Relaxed point defects in InAlSb2 (I-42d)

Each is one defect in a periodic cell, named by the atoms that it adds and removes. Nearby atoms may have rearranged, and its site needn't be the most stable one. Unless it was free, the lattice is the bulk crystal's, which may come from another functional.

One interstitial H atom (Al12HIn12Sb24, charge +1), loosely relaxed in HSE06:
49
Lattice="3.1852 -9.5557 -6.3295 3.1852 9.5557 -6.3295 9.5557 -3.1852 6.3295" pbc="T T T"
In 6.388 -3.22 -9.412
Al 9.577 -0.008 -9.425
In 6.342 3.197 -9.424
Sb 4.76 -4.91 -7.851
Sb 7.965 -1.46 -7.863
Sb 4.771 1.464 -7.856
Al 6.383 -6.374 -6.314
In 3.178 -3.162 -6.292
In 9.548 -3.183 -6.287
Al 6.37 0 -6.291
In 3.185 3.186 -6.281
In 9.54 3.189 -6.283
Al 6.386 6.333 -6.308
Al 12.666 0.074 -6.235
In 3.506 9.193 -5.933
Sb 7.817 -4.773 -4.716
Sb 4.898 -1.58 -4.71
Sb 11.264 -1.592 -4.699
Sb 7.831 1.588 -4.708
Sb 4.906 4.78 -4.709
Sb 4.954 -7.916 -4.642
Sb 14.154 -4.842 -4.642
In 9.479 6.311 -3.212
In 9.547 -6.341 -3.135
Al 6.36 -3.178 -3.142
Al 12.732 -3.161 -3.109
In 3.197 0.036 -3.14
In 9.542 0.001 -3.122
Al 6.369 3.182 -3.143
Al 12.711 3.171 -3.134
Sb 10.919 -10.792 -1.77
Sb 4.795 -4.655 -1.551
Sb 1.646 -1.775 -1.597
Sb 7.949 -1.721 -1.552
Sb 7.953 -8.055 -1.544
Sb 11.143 -4.64 -1.546
Sb 4.786 1.728 -1.549
Sb 11.15 1.707 -1.544
Sb 7.94 4.653 -1.547
H 12.019 -11.707 -0.779
Al 9.542 -3.178 0.016
In 6.367 -0.003 0.021
Al 9.552 3.183 -0.01
Sb 11.025 -7.945 1.629
Sb 8.099 -4.778 1.607
Sb 4.619 -1.579 1.59
Sb 11.006 -1.595 1.608
Sb 8.064 1.637 1.581
Al 9.59 0.089 3.11

One interstitial H atom (Al12HIn12Sb24, atomic moments summing to 0.5 μB), loosely relaxed in HSE06:
49
Lattice="3.1852 -9.5557 -6.3295 3.1852 9.5557 -6.3295 9.5557 -3.1852 6.3295" pbc="T T T"
In 6.385 -3.225 -9.399
Al 9.59 -0.009 -9.415
In 6.38 3.177 -9.434
Sb 7.973 -1.463 -7.852
Sb 4.778 1.463 -7.856
Sb 4.767 -4.933 -7.838
Al 6.374 -6.396 -6.278
In 3.185 -3.177 -6.287
In 9.56 -3.181 -6.271
Al 6.376 0.002 -6.283
In 3.185 3.178 -6.269
In 9.537 3.196 -6.293
Al 6.368 6.334 -6.314
Al 12.685 0.069 -6.241
In 3.378 9.355 -6.107
Sb 7.828 -4.779 -4.705
Sb 4.904 -1.582 -4.704
Sb 11.287 -1.596 -4.685
Sb 7.838 1.59 -4.693
Sb 4.911 4.773 -4.696
Sb 4.965 -7.964 -4.635
Sb 14.206 -4.839 -4.645
In 9.48 6.362 -3.216
In 9.558 -6.365 -3.124
Al 6.365 -3.183 -3.133
Al 12.757 -3.192 -3.114
In 3.184 0.005 -3.113
In 9.556 -0.003 -3.11
Al 6.375 3.181 -3.123
Al 12.736 3.176 -3.133
Sb 10.807 -10.674 -1.864
Sb 1.638 -1.789 -1.565
Sb 7.958 4.675 -1.553
Sb 7.955 -8.058 -1.519
Sb 4.789 -4.649 -1.54
Sb 11.147 -4.642 -1.537
Sb 7.952 -1.723 -1.539
Sb 4.781 1.724 -1.541
Sb 11.162 1.717 -1.538
H 11.98 -11.836 -0.912
Al 9.545 -3.187 0.036
In 6.366 0 0.041
Al 9.572 3.219 -0.004
Sb 11.037 -7.96 1.64
Sb 8.088 -4.777 1.625
Sb 4.593 -1.584 1.572
Sb 11.003 -1.599 1.634
Sb 8.089 1.655 1.561
Al 9.561 0.09 3.124

One interstitial H atom (Al12HIn12Sb24, charge -1), loosely relaxed in HSE06:
49
Lattice="3.1852 -9.5557 -6.3295 3.1852 9.5557 -6.3295 9.5557 -3.1852 6.3295" pbc="T T T"
In 6.413 -3.155 -9.45
Sb 4.851 1.397 -7.951
Sb 4.775 -4.865 -7.903
Sb 8.052 -1.496 -7.87
Al 6.338 -6.387 -6.352
In 9.654 -3.292 -6.356
In 3.265 3.099 -6.371
Al 6.409 -0.049 -6.332
In 9.534 3.173 -6.294
Al 6.323 6.338 -6.323
Sb 4.888 -8.002 -4.789
Sb 7.769 -4.744 -4.78
Sb 4.856 -1.572 -4.751
Sb 11.3 -1.621 -4.761
Sb 14.238 -4.795 -4.727
Sb 7.815 1.574 -4.719
Sb 4.896 4.741 -4.721
Al 6.366 -9.563 -3.184
In 3.206 -6.386 -3.203
Al 6.313 -3.176 -3.185
Al 12.751 -3.214 -3.18
In 3.114 0.011 -3.167
In 9.575 -0.028 -3.184
In 9.393 -6.317 -3.11
Al 6.423 3.219 -3.12
In 9.575 6.388 -3.037
Sb 11.289 -10.867 -1.761
Sb 4.759 -4.661 -1.576
Sb 11.117 -4.654 -1.6
Sb 1.548 -1.732 -1.571
Sb 7.925 -1.727 -1.606
Sb 11.208 1.643 -1.594
Sb 4.737 1.735 -1.627
Sb 7.92 -8.126 -1.538
Sb 8.125 4.502 -1.479
Al 9.611 -9.644 -0.078
In 6.226 -0.073 -0.052
In 12.699 -6.376 0.002
Al 9.508 -3.207 -0.029
Al 9.731 2.842 0.29
Sb 11.017 -1.612 1.496
H 10.757 1.609 1.521
Sb 10.994 -8.001 1.564
Sb 8.063 -4.766 1.603
Sb 4.615 -1.669 1.613
Sb 7.753 1.615 1.561
Al 9.889 0.512 2.627
Al 9.546 -6.388 3.138
In 9.447 -3.132 6.245
